Relaxed crystal structures

KF (Pm-3m), relaxed in HSE06:
{"group": "Pm-3m", "cell": {"a": 3.224}, "sites": [["K", "1a", 0, 0, 0], ["F", "1b", 0.5, 0.5, 0.5]]}

KF (Fm-3m), relaxed in HSE06:
{"group": "Fm-3m", "cell": {"a": 5.368}, "sites": [["K", "4a", 0, 0, 0], ["F", "4b", 0.5, 0.5, 0.5]]}

K3AlF6 (Fm-3m), relaxed in HSE06:
{"group": "Fm-3m", "cell": {"a": 8.616}, "sites": [["Al", "4a", 0, 0, 0], ["K", "4b", 0.5, 0.5, 0.5], ["K", "8c", 0.25, 0.25, 0.25], ["F", "24e", 0.2102, 0, 0]]}

K3YF6 (Fm-3m), relaxed in HSE06:
{"group": "Fm-3m", "cell": {"a": 9.332}, "sites": [["Y", "4a", 0, 0, 0], ["K", "4b", 0.5, 0.5, 0.5], ["K", "8c", 0.25, 0.25, 0.25], ["F", "24e", 0.2306, 0, 0]]}

K2BeF4 (F-43m), relaxed in HSE06:
{"group": "F-43m", "cell": {"a": 7.547}, "sites": [["Be", "4a", 0, 0, 0], ["K", "4b", 0.5, 0.5, 0.5], ["K", "4d", 0.75, 0.75, 0.75], ["F", "16e", 0.1166, 0.1166, 0.1166]]}

K3BeF5 (P-43m), relaxed in HSE06:
{"group": "P-43m", "cell": {"a": 5.377}, "sites": [["Be", "1a", 0, 0, 0], ["F", "1b", 0.5, 0.5, 0.5], ["K", "3c", 0, 0.5, 0.5], ["F", "4e", 0.1668, 0.1668, 0.1668]]}

K3NaF4 (Pm-3m), relaxed in HSE06:
{"group": "Pm-3m", "cell": {"a": 5.242}, "sites": [["Na", "1a", 0, 0, 0], ["K", "3c", 0, 0.5, 0.5], ["F", "1b", 0.5, 0.5, 0.5], ["F", "3d", 0.5, 0, 0]]}

K3BF6 (Fm-3m), relaxed in HSE06:
{"group": "Fm-3m", "cell": {"a": 8.25}, "sites": [["B", "4a", 0, 0, 0], ["K", "4b", 0.5, 0.5, 0.5], ["K", "8c", 0.25, 0.25, 0.25], ["F", "24e", 0.1969, 0, 0]]}

K3AlF6 (I4/m), relaxed in HSE06:
{"group": "I4/m", "cell": {"a": 6.016, "c": 8.72}, "sites": [["K", "2a", 0, 0, 0], ["K", "4d", 0, 0.5, 0.25], ["Al", "2b", 0, 0, 0.5], ["F", "4e", 0, 0, 0.2911], ["F", "8h", 0.2346, 0.3562, 0]]}
